Relaxed structures from a DFT study of these cases:
- N on O's site with added F near the interface of amorphous Al2O3 on amorphous InGaZnO4
- N on O's site near the interface of amorphous Al2O3 on amorphous InGaZnO4

They can include metastable forms and reference structures, such as a clean host or a free molecule. Learned potentials proposed many of the starting structures, and made any amorphous part.

A periodic cell (Al52FGa20In20NO157Zn20, charge +2, net moment 2 μB), relaxed in r2SCAN:
271
Lattice="11 0 0 0 11 0 0 0 25.6374" pbc="T T T"
O 7.581 9.505 0.227
Ga 8.304 3.745 0.283
O 0.292 9.95 0.27
In 2.591 3.977 0.475
O 5.693 7.22 0.641
Zn 6.966 0.289 0.668
Zn 3.562 0.572 0.66
Ga 5.722 5.326 0.985
O 8.991 5.349 0.989
In 10.957 6.171 1.129
In 3.556 7.512 1.074
In 9.418 9.116 1.058
O 5.918 3.271 1.156
O 1.387 7.743 1.159
O 3.883 5.362 1.386
O 3.127 2.255 1.61
O 9.082 2.694 1.623
Zn 10.993 2.938 1.641
O 3.338 9.86 1.572
O 0.429 1.016 1.758
Zn 1.47 9.66 1.886
O 0.911 4.535 2.2
O 5.888 0.39 2.338
O 9.655 7.558 2.545
O 8.804 10.643 2.457
Ga 5.831 2.198 2.581
O 6.421 5.593 2.779
Zn 8.479 5.804 2.82
Ga 10.38 0.329 3.082
O 4.183 7.715 3.06
Ga 2.87 2.078 3.396
Zn 8.906 2.9 3.524
In 4.227 9.912 3.471
O 0.393 9.76 3.55
Zn 4.836 4.757 3.719
O 7.158 2.223 3.912
O 4.608 2.759 3.89
O 1.041 6.75 3.898
Ga 1.287 4.887 4.002
In 6.048 7.37 4.025
Ga 10.715 8.023 4.015
O 2.911 0.422 4.104
In 7.347 10.954 4.085
O 9.339 4.636 4.178
O 6.044 9.386 4.237
O 1.628 3 4.337
Zn 2.892 7.173 4.407
O 10.085 1.462 4.515
O 3.155 5.191 4.587
O 7.821 6.977 5.018
O 2.905 8.979 5.144
Zn 1.616 10.392 5.087
O 6.063 4.48 5.414
Ga 5.895 2.521 5.456
O 8.666 10.019 5.454
Zn 0.222 2.776 5.698
O 6.323 0.756 5.828
In 8.157 5.067 5.807
O 4.837 7.149 5.794
O 10.521 8.055 5.84
O 0.804 4.759 5.943
In 2.792 4.006 6.361
In 9.761 0.396 6.463
Zn 0.203 6.417 6.609
In 8.548 8.215 6.6
O 4.396 2.54 6.717
F 7.653 3.129 6.655
Zn 5.276 5.658 6.775
O 0.708 10.611 6.758
In 3.799 8.46 6.943
O 1.727 2.367 7.182
O 10.015 2.356 7.203
O 9.3 6.047 7.329
Zn 3.111 1.075 7.477
O 1.72 7.548 7.528
O 4.13 10.425 7.573
In 6.314 10.8 7.655
O 6.917 8.738 7.785
O 3.981 4.837 7.929
Ga 0.734 9.142 7.85
O 8.396 0.278 8.127
N 6.667 5.669 8.263
Ga 4.946 3.257 8.394
O 6.181 1.867 8.645
In 8.231 2.394 8.56
O 10.031 8.915 8.604
In 0.387 2.699 8.808
O 6.704 4.565 8.862
O 4.261 8.145 9.079
Zn 9.387 5.471 9.172
Zn 2.328 7.35 9.369
O 1.884 9.432 9.366
O 3.272 0.944 9.532
Ga 3.864 10.056 9.534
O 9.53 3.628 9.635
O 10.959 0.87 9.674
In 6.336 8.047 9.691
O 5.756 10.281 9.879
O 1.762 3.648 9.991
In 9.274 10.793 9.98
O -0.001 6.397 10.132
O 4.58 3.322 10.205
O 8.221 7.051 10.165
Ga 9.922 7.867 10.15
Zn 1.533 0.057 10.346
Zn 6.077 1.212 10.508
O 8.058 1.401 10.621
Ga 2.994 2.467 10.857
Ga 4.225 4.973 10.929
O 2.888 6.362 10.869
O 5.517 6.246 11.175
O 9.822 9.301 11.314
In 1.159 5.092 11.489
O 3.427 9.424 11.672
O 2.063 1.206 11.777
In 9.126 2.751 11.797
Zn 7.627 6.272 11.899
Ga 4.228 7.582 11.857
O 5.905 8.519 12.089
O 5.18 1.228 12.205
O 3.174 4.047 12.208
O 10.854 3.679 12.288
O 8.047 4.508 12.345
Zn 5.126 10.327 12.409
O 10.073 1.041 12.847
Ga 0.885 1.215 13.13
Ga 9.832 8.882 13.124
O 8.32 7.713 13.196
O 0.608 8.225 13.274
Ga 2.346 9.152 13.287
O 3.358 7.447 13.441
O 0.896 5.506 13.589
Ga 5.932 2.022 13.655
O 7.778 2.214 13.773
Ga 6.733 8.446 13.816
O 5.792 3.843 13.88
Zn 3.89 4.272 13.945
Al 7.705 4.087 14.027
O 1.493 10.69 13.958
Al 0.073 4.012 14.069
O 6.341 10.231 14.094
O 1.09 2.576 14.289
Al 0.734 6.951 14.513
O 9.508 9.881 14.602
In 9.261 1.007 14.817
O 9.432 3.923 14.812
O 7.419 5.593 14.994
O 3.201 9.285 15.061
O 5.759 7.63 15.247
O 4.108 5.734 15.342
Al 3.688 7.553 15.298
O 5.327 1.47 15.365
O 10.249 7.195 15.431
O 3.136 3.472 15.713
O 1.99 6.851 15.696
Al 2.004 10.426 15.695
Al 6.193 10.948 15.698
Al 5.812 5.75 15.834
Al 8.703 6.447 15.929
O 0.694 4.299 16.044
Al 9.896 8.913 16.047
Al 1.369 2.529 16.065
Al 2.404 5.13 16.108
O 7.834 0.318 16.252
O 2.265 1.039 16.283
O 8.254 8.175 16.348
O 10.526 1.918 16.372
Al 4.626 2.767 16.427
O 0.506 9.635 16.378
Al 9.782 3.593 16.65
O 5.758 4.119 16.72
O 5.564 9.748 16.803
Al 6.577 8.224 16.95
O 8.068 2.839 17.215
O 8.928 5.177 17.155
O 3.956 7.68 17.281
O 6.617 6.391 17.391
Al 7.279 4.374 17.606
O 2.746 10.179 17.646
Al 7.902 1.19 17.795
Al 4.21 9.319 17.845
O 4.282 1.979 17.932
O 2.522 5.24 17.856
O 1.538 2.62 18.022
Al 2.63 1.075 18.141
Al 0.996 9.593 18.101
Al 2.76 6.903 18.36
O 10.313 3.531 18.474
O 6.477 0.568 18.634
O 1.393 7.963 18.583
O 10.205 9.112 18.569
O 9.345 0.843 18.744
Al 10.897 1.826 18.684
Al 1.158 4.334 18.658
O 6.798 8.528 18.714
O 0.898 0.243 18.809
O 0.118 5.767 18.877
Al 9.462 5.065 19.23
Al 7.223 6.807 19.158
O 7.49 4.751 19.322
Al 10.704 7.455 19.297
O 8.957 6.847 19.354
Al 5.114 1.535 19.479
O 4.568 9.356 19.622
Al 9.485 10.325 19.655
Al 6.392 9.988 19.795
O 3.341 0.896 19.875
O 3.486 6.756 19.959
O 1.896 4.269 20.343
O 0.474 1.953 20.441
O 5.997 2.821 20.444
O 5.97 6.408 20.351
O 7.999 10.23 20.513
Al 0.997 0.227 20.715
Al 6.167 4.64 20.78
Al 4.866 7.78 20.756
O 2.072 9.776 20.832
O 5.57 0.369 20.874
O 9.803 4.716 20.95
O 0.12 7.494 21.019
Al 3.767 10.478 20.953
Al 2.969 5.497 21.073
O 10.461 10.407 21.074
O 6.225 8.802 21.447
Al 1.324 3.027 21.488
O 4.4 4.595 21.631
Al 6.612 1.675 21.81
Al 0.08 5.803 21.837
Al 1.675 8.201 21.78
O 3.631 8.294 22.006
Al 7.609 9.643 22.137
O 8.28 2.355 22.23
O 1.852 6.313 22.167
O 7.209 4.878 22.28
Al 8.882 4.205 22.385
O 1.018 0.511 22.519
O 2.719 2.484 22.499
O 0.479 4.014 22.646
O 3.876 10.958 22.758
Al 4.167 3.398 22.914
Al 10.626 10.276 22.867
O 7.001 0.127 23.007
O 9.082 9.107 22.982
O 5.627 2.417 23.119
O 9.803 5.961 23.104
Al 2.484 0.884 23.306
O 0.79 8.904 23.282
O 5.037 6.474 23.585
Al 4.15 7.942 23.638
Al 6.597 5.8 23.671
Al 5.36 10.862 23.74
Al 8.725 1.734 23.849
Al 9.292 7.492 23.761
O 10.022 0.554 24.185
O 9.334 3.551 24.181
O 7.587 7.204 24.181
O 5.363 9.157 24.247
Al 0.112 3.967 24.333
O 4.092 3.525 24.682
O 2.829 8.055 24.774
O 2.151 0.572 24.964
Al 5.736 2.668 25.004
O 6.708 4.635 25.047
Al 1.053 8.444 25.023
O 5.213 0.847 25.225
O 7.529 1.98 25.163
O 1.031 5.178 25.209
O 10.282 7.706 25.227
Al 6.563 8.257 25.192
O 0.59 2.615 25.361
Al 0.455 0.778 25.517

A periodic cell (Al52FGa20In20NO157Zn20, charge +2, net moment 2 μB), relaxed in r2SCAN:
271
Lattice="11 0 0 0 11 0 0 0 25.6374" pbc="T T T"
O 7.577 9.503 0.233
Ga 8.307 3.744 0.282
O 0.294 9.95 0.279
In 2.595 3.975 0.482
O 5.686 7.217 0.639
Zn 6.963 0.29 0.668
Zn 3.565 0.566 0.665
Ga 5.731 5.324 0.982
O 8.996 5.347 0.99
In 10.959 6.171 1.135
In 3.556 7.51 1.082
In 9.416 9.117 1.061
O 5.921 3.272 1.153
O 1.389 7.74 1.164
O 3.893 5.348 1.422
O 3.129 2.251 1.612
O 9.084 2.691 1.62
Zn 10.994 2.94 1.643
O 3.338 9.854 1.578
O 0.434 1.019 1.765
Zn 1.47 9.656 1.895
O 0.915 4.534 2.21
O 5.879 0.395 2.332
O 9.654 7.559 2.546
O 8.807 10.646 2.459
Ga 5.825 2.201 2.578
O 6.426 5.59 2.774
Zn 8.482 5.806 2.821
Ga 10.383 0.329 3.086
O 4.178 7.707 3.069
Ga 2.868 2.077 3.398
Zn 8.901 2.897 3.518
In 4.232 9.912 3.476
O 0.392 9.759 3.559
Zn 4.798 4.767 3.668
O 7.154 2.221 3.907
O 4.603 2.772 3.885
O 1.034 6.756 3.901
Ga 1.283 4.895 4.012
In 6.055 7.364 4.018
Ga 10.705 8.025 4.022
O 2.909 0.42 4.101
In 7.346 10.96 4.083
O 9.344 4.63 4.173
O 6.062 9.379 4.195
O 1.644 3.009 4.355
Zn 2.88 7.188 4.413
O 10.085 1.463 4.518
O 3.156 5.212 4.612
O 7.834 6.975 5.006
Zn 1.619 10.396 5.095
O 2.912 8.986 5.155
O 6.068 4.486 5.405
Ga 5.889 2.526 5.45
O 8.654 10.026 5.462
Zn 0.207 2.779 5.694
O 6.28 0.745 5.808
In 8.152 5.059 5.795
O 4.885 7.196 5.81
O 10.509 8.052 5.847
O 0.785 4.759 5.945
In 2.765 3.988 6.365
In 9.759 0.398 6.471
F 7.662 3.084 6.6
Zn 0.182 6.414 6.622
In 8.533 8.215 6.601
O 4.4 2.561 6.724
Zn 5.175 5.621 6.698
O 0.699 10.604 6.759
In 3.802 8.465 6.958
O 1.717 2.349 7.186
O 10.01 2.363 7.208
O 9.274 6.037 7.33
Zn 3.128 1.089 7.496
O 1.715 7.545 7.53
O 4.13 10.429 7.586
In 6.31 10.812 7.649
O 6.92 8.755 7.804
O 3.938 4.856 7.926
Ga 0.728 9.139 7.856
O 8.388 0.293 8.125
O 6.619 5.774 8.243
Ga 4.971 3.301 8.391
O 6.172 1.866 8.64
In 8.214 2.413 8.551
O 10.023 8.914 8.604
In 0.379 2.694 8.812
N 6.681 4.638 8.759
O 4.264 8.149 9.095
Zn 9.361 5.469 9.178
Zn 2.332 7.344 9.366
O 1.879 9.429 9.369
O 3.265 0.943 9.543
Ga 3.857 10.06 9.545
O 9.522 3.626 9.641
O 10.951 0.864 9.672
In 6.338 8.091 9.72
O 5.748 10.294 9.894
O 1.752 3.646 9.993
In 9.26 10.8 9.979
O 10.978 6.392 10.135
O 4.571 3.327 10.2
O 8.204 7.056 10.165
Ga 9.908 7.867 10.15
Zn 1.523 0.052 10.351
Zn 6.066 1.23 10.507
O 8.047 1.408 10.621
Ga 2.987 2.466 10.855
Ga 4.22 4.97 10.943
O 2.881 6.359 10.872
O 5.51 6.242 11.193
O 9.807 9.304 11.312
In 1.148 5.092 11.486
O 3.422 9.428 11.676
O 2.051 1.208 11.778
In 9.117 2.75 11.8
Zn 7.609 6.269 11.898
Ga 4.22 7.583 11.857
O 5.9 8.523 12.084
O 5.171 1.236 12.207
O 3.166 4.041 12.212
O 10.846 3.677 12.29
O 8.041 4.509 12.347
Zn 5.121 10.335 12.406
O 10.066 1.042 12.85
Ga 0.877 1.217 13.133
Ga 9.824 8.883 13.121
O 8.311 7.714 13.194
O 0.602 8.228 13.272
Ga 2.34 9.155 13.29
O 3.352 7.452 13.443
O 0.89 5.507 13.588
Ga 5.925 2.027 13.658
O 7.771 2.216 13.776
Ga 6.726 8.449 13.815
O 5.786 3.847 13.883
Zn 3.882 4.271 13.949
Al 7.7 4.089 14.03
O 1.486 10.693 13.962
Al 0.067 4.013 14.07
O 6.332 10.233 14.093
O 1.085 2.578 14.291
Al 0.729 6.952 14.51
O 9.501 9.882 14.6
In 9.255 1.009 14.819
O 9.427 3.925 14.814
O 7.414 5.595 14.997
O 3.194 9.287 15.065
O 5.755 7.632 15.247
O 4.102 5.736 15.344
Al 3.681 7.556 15.3
O 5.321 1.472 15.367
O 10.243 7.196 15.428
O 3.131 3.474 15.716
O 1.984 6.853 15.696
Al 1.998 10.428 15.699
Al 6.186 10.95 15.699
Al 5.807 5.752 15.836
Al 8.7 6.448 15.93
O 0.688 4.3 16.047
Al 9.891 8.913 16.042
Al 1.364 2.531 16.068
Al 2.398 5.132 16.111
O 7.828 0.32 16.253
O 2.26 1.041 16.286
O 10.521 1.92 16.374
Al 4.621 2.769 16.431
O 8.251 8.177 16.351
O 0.498 9.636 16.382
Al 9.778 3.595 16.652
O 5.753 4.121 16.723
O 5.559 9.75 16.805
Al 6.573 8.226 16.952
O 8.064 2.84 17.216
O 8.924 5.179 17.157
O 3.951 7.682 17.282
O 6.612 6.393 17.393
Al 7.275 4.376 17.608
O 2.74 10.181 17.649
Al 7.899 1.191 17.797
Al 4.205 9.32 17.846
O 4.277 1.98 17.935
O 2.517 5.243 17.858
O 1.534 2.622 18.025
Al 2.626 1.077 18.144
Al 0.989 9.595 18.105
Al 2.756 6.905 18.363
O 10.309 3.533 18.477
O 6.474 0.57 18.636
O 1.389 7.964 18.587
O 10.204 9.114 18.58
O 9.341 0.846 18.748
Al 10.894 1.828 18.688
Al 1.155 4.336 18.662
O 6.795 8.53 18.716
O 0.894 0.245 18.813
O 0.115 5.769 18.882
Al 9.459 5.066 19.234
Al 7.221 6.809 19.16
O 7.488 4.753 19.324
Al 10.7 7.457 19.302
O 8.953 6.848 19.358
Al 5.111 1.536 19.482
O 4.564 9.357 19.624
Al 9.482 10.328 19.661
Al 6.389 9.99 19.797
O 3.337 0.898 19.879
O 3.484 6.758 19.961
O 1.895 4.27 20.346
O 0.472 1.956 20.445
O 5.995 2.822 20.447
O 5.967 6.41 20.353
O 7.996 10.232 20.516
Al 0.995 0.23 20.719
Al 6.166 4.641 20.781
Al 4.864 7.782 20.758
O 2.068 9.777 20.836
O 5.567 0.37 20.877
O 9.802 4.716 20.953
O 0.117 7.495 21.025
Al 3.764 10.48 20.954
Al 2.968 5.498 21.075
O 10.458 10.412 21.08
Al 1.324 3.028 21.492
O 6.222 8.803 21.451
O 4.399 4.597 21.633
Al 6.61 1.675 21.812
Al 0.078 5.803 21.84
Al 1.674 8.202 21.784
O 3.628 8.293 22.01
Al 7.608 9.643 22.14
O 8.279 2.355 22.233
O 1.851 6.314 22.17
O 7.209 4.879 22.281
Al 8.882 4.203 22.387
O 1.017 0.514 22.524
O 2.719 2.486 22.505
O 0.48 4.016 22.65
O 3.874 10.958 22.759
Al 4.167 3.402 22.918
Al 10.625 10.277 22.872
O 6.999 0.127 23.009
O 9.081 9.107 22.986
O 5.626 2.42 23.121
O 9.803 5.961 23.11
Al 2.483 0.885 23.31
O 0.791 8.906 23.287
O 5.038 6.473 23.587
Al 4.148 7.939 23.641
Al 6.599 5.801 23.671
Al 5.358 10.86 23.74
Al 9.293 7.493 23.765
Al 8.726 1.733 23.851
O 10.023 0.553 24.192
O 9.337 3.549 24.183
O 7.587 7.206 24.184
Al 0.115 3.968 24.337
O 5.36 9.156 24.25
O 4.095 3.533 24.686
O 2.829 8.048 24.78
O 2.153 0.571 24.968
Al 5.736 2.667 25.004
O 6.714 4.638 25.047
Al 1.054 8.444 25.028
O 5.21 0.847 25.223
O 7.528 1.979 25.163
O 1.036 5.176 25.217
O 10.283 7.707 25.231
Al 6.561 8.257 25.194
O 0.592 2.615 25.365
Al 0.457 0.778 25.523

A periodic cell (Al52FGa20In20NO157Zn20, charge +1, net moment 1 μB), relaxed in r2SCAN:
271
Lattice="11 0 0 0 11 0 0 0 25.6374" pbc="T T T"
O 7.588 9.513 0.219
Ga 8.297 3.756 0.304
O 0.295 9.958 0.266
In 2.58 3.978 0.474
Zn 6.965 0.294 0.67
Zn 3.577 0.571 0.681
O 5.699 7.221 0.651
Ga 5.705 5.323 1.006
O 8.973 5.365 1.007
In 10.95 6.177 1.138
In 3.553 7.519 1.086
In 9.421 9.121 1.066
O 5.911 3.278 1.153
O 1.381 7.752 1.159
O 3.862 5.383 1.334
O 3.138 2.26 1.615
O 9.092 2.708 1.633
O 3.347 9.848 1.576
Zn 0.002 2.947 1.67
O 0.427 1.022 1.758
Zn 1.477 9.672 1.886
O 0.923 4.554 2.19
O 5.859 0.397 2.308
O 9.663 7.561 2.546
O 8.81 10.649 2.453
Ga 5.797 2.2 2.575
O 6.402 5.571 2.8
Zn 8.471 5.807 2.853
Ga 10.383 0.335 3.088
O 4.166 7.694 3.081
Ga 2.864 2.086 3.406
Zn 8.892 2.896 3.545
O 0.399 9.767 3.543
In 4.228 9.899 3.491
Zn 4.878 4.744 3.832
O 7.14 2.205 3.884
O 4.598 2.761 3.9
O 1.052 6.742 3.901
Ga 1.308 4.874 4.009
Ga 10.736 8.024 4.007
O 2.899 0.415 4.078
In 6.03 7.34 4.06
O 6.085 9.35 4.116
In 7.336 10.956 4.066
O 9.321 4.632 4.195
O 1.551 2.979 4.269
Zn 2.894 7.166 4.441
O 10.07 1.46 4.517
O 3.16 5.173 4.616
O 7.816 6.957 5.031
Zn 1.624 10.4 5.098
O 2.914 8.984 5.166
Ga 5.9 2.499 5.467
O 6.065 4.479 5.487
O 8.609 10.048 5.498
O 6.168 0.678 5.739
Zn 0.269 2.777 5.73
In 8.144 5.035 5.845
O 4.837 7.156 5.843
O 10.538 8.091 5.823
O 0.835 4.77 5.948
F 7.715 2.891 6.422
In 9.743 0.441 6.461
In 2.812 4.09 6.473
Zn 0.225 6.437 6.608
In 8.565 8.211 6.597
O 4.402 2.594 6.727
O 0.686 10.644 6.745
Zn 5.323 5.716 6.902
In 3.74 8.43 7.004
O 1.753 2.399 7.209
O 10.029 2.403 7.216
O 9.364 6.077 7.28
Zn 3.184 1.126 7.519
O 1.702 7.572 7.533
O 4.137 10.409 7.604
In 6.321 10.776 7.598
O 6.937 8.722 7.832
Ga 0.714 9.167 7.823
O 3.98 4.908 8.018
O 8.395 0.312 8.111
O 6.919 5.483 8.107
Ga 5.066 3.295 8.373
In 8.178 2.452 8.544
O 6.115 1.686 8.607
N 6.768 4.214 8.556
O 10.014 8.921 8.578
In 0.373 2.772 8.819
Zn 8.947 5.449 9.058
O 4.23 8.141 9.11
O 1.844 9.466 9.359
Zn 2.117 7.388 9.483
O 3.265 0.926 9.552
O 9.556 3.721 9.635
Ga 3.853 10.039 9.552
O 10.926 0.949 9.72
In 6.306 8.056 9.73
O 1.794 3.664 9.999
O 5.729 10.221 10.023
In 9.261 10.817 9.958
Ga 9.962 7.843 10.111
O 4.624 3.277 10.191
O 0.286 6.618 10.203
O 8.261 7.015 10.15
Zn 1.512 0.109 10.316
Zn 6.062 1.224 10.489
O 8.054 1.442 10.604
Ga 4.258 4.967 10.815
Ga 3.024 2.468 10.851
O 2.963 6.365 10.873
O 5.58 6.23 11.078
O 9.771 9.292 11.278
In 1.216 5.113 11.499
In 9.161 2.794 11.735
O 3.423 9.4 11.678
O 2.074 1.221 11.782
Ga 4.21 7.548 11.848
Zn 7.604 6.265 11.897
O 5.895 8.44 12.133
O 5.197 1.215 12.209
O 3.226 4.063 12.173
O 10.862 3.739 12.288
O 8.045 4.505 12.348
Zn 5.189 10.298 12.307
O 10.082 1.082 12.836
Ga 0.894 1.22 13.126
Ga 9.834 8.869 13.08
O 8.326 7.694 13.195
O 0.615 8.228 13.273
Ga 2.363 9.161 13.282
O 3.359 7.44 13.455
O 0.97 5.493 13.626
Ga 5.939 2.016 13.652
O 7.78 2.216 13.8
Ga 6.742 8.431 13.831
O 5.798 3.837 13.902
Zn 3.901 4.291 13.919
Al 7.712 4.077 14.028
O 1.49 10.691 13.961
Al 0.084 4.023 14.064
O 6.368 10.219 14.083
O 1.088 2.582 14.29
Al 0.762 6.956 14.509
O 9.514 9.878 14.559
In 9.265 1.008 14.797
O 9.446 3.948 14.815
O 7.421 5.585 15.002
O 3.196 9.283 15.07
O 4.111 5.731 15.346
Al 3.691 7.553 15.302
O 5.766 7.623 15.263
O 5.336 1.46 15.367
O 10.26 7.186 15.412
O 3.14 3.47 15.707
O 1.996 6.859 15.721
Al 1.996 10.424 15.695
Al 6.208 10.94 15.683
Al 5.815 5.744 15.841
Al 8.72 6.434 15.916
Al 9.898 8.907 15.993
Al 1.372 2.529 16.064
O 0.698 4.295 16.071
Al 2.41 5.127 16.105
O 7.85 0.307 16.248
O 2.26 1.036 16.285
O 8.266 8.168 16.337
O 10.527 1.918 16.369
Al 4.632 2.763 16.418
O 0.49 9.636 16.382
Al 9.795 3.596 16.648
O 5.759 4.117 16.733
O 5.575 9.749 16.801
Al 6.587 8.22 16.949
O 8.076 2.84 17.213
O 8.936 5.179 17.16
O 3.967 7.681 17.285
O 6.623 6.388 17.399
Al 7.286 4.374 17.607
O 2.743 10.176 17.649
Al 7.913 1.187 17.787
Al 4.214 9.323 17.838
O 4.285 1.975 17.927
O 2.532 5.239 17.857
O 1.543 2.616 18.028
Al 2.632 1.073 18.141
Al 0.987 9.592 18.107
Al 2.764 6.905 18.355
O 10.318 3.531 18.478
O 6.487 0.57 18.632
Al 1.162 4.336 18.65
O 1.396 7.962 18.582
O 10.218 9.116 18.611
Al 10.903 1.827 18.689
O 6.811 8.531 18.713
O 0.902 0.245 18.816
O 9.35 0.847 18.75
O 0.123 5.769 18.881
Al 9.467 5.064 19.233
Al 7.23 6.808 19.158
O 7.497 4.749 19.325
Al 10.708 7.457 19.305
O 8.961 6.846 19.362
Al 5.121 1.535 19.474
O 4.573 9.358 19.618
Al 9.489 10.334 19.671
Al 6.398 9.99 19.793
O 3.346 0.897 19.874
O 3.487 6.76 19.957
O 1.896 4.272 20.342
O 5.972 6.409 20.348
O 0.477 1.955 20.448
O 6.001 2.821 20.443
O 8 10.236 20.519
Al 1.001 0.231 20.725
Al 6.17 4.641 20.78
Al 4.868 7.781 20.756
O 2.074 9.778 20.835
O 5.572 0.37 20.87
O 9.808 4.716 20.954
O 0.126 7.494 21.027
Al 3.772 10.481 20.952
Al 2.971 5.5 21.07
O 10.46 10.423 21.091
O 6.228 8.802 21.445
Al 1.326 3.033 21.491
O 4.402 4.596 21.625
Al 6.614 1.675 21.814
Al 0.083 5.804 21.843
Al 1.679 8.204 21.787
O 3.634 8.297 22.009
Al 7.608 9.646 22.142
O 8.282 2.36 22.237
O 1.858 6.313 22.169
O 7.209 4.885 22.282
Al 8.882 4.213 22.39
O 1.028 0.513 22.529
O 2.723 2.486 22.494
O 0.483 4.018 22.652
O 3.88 10.961 22.757
Al 4.169 3.402 22.913
Al 10.629 10.285 22.881
O 6.994 0.128 23.005
O 9.081 9.112 22.987
O 5.633 2.43 23.115
O 9.8 5.968 23.102
Al 2.493 0.891 23.315
O 0.79 8.907 23.285
O 5.036 6.472 23.576
Al 4.15 7.939 23.643
Al 6.595 5.8 23.68
Al 5.359 10.858 23.744
Al 9.289 7.497 23.766
Al 8.732 1.752 23.86
O 10.027 0.567 24.189
O 9.334 3.561 24.187
O 7.585 7.208 24.182
Al 0.111 3.973 24.34
O 5.366 9.153 24.251
O 4.085 3.522 24.676
O 2.829 8.059 24.775
O 2.162 0.582 24.974
Al 5.734 2.677 25.004
Al 1.054 8.445 25.03
O 6.705 4.637 25.05
O 5.211 0.854 25.215
O 7.53 1.986 25.168
O 1.017 5.193 25.204
O 10.278 7.713 25.229
Al 6.566 8.259 25.205
O 0.597 2.625 25.367
Al 0.464 0.788 25.526
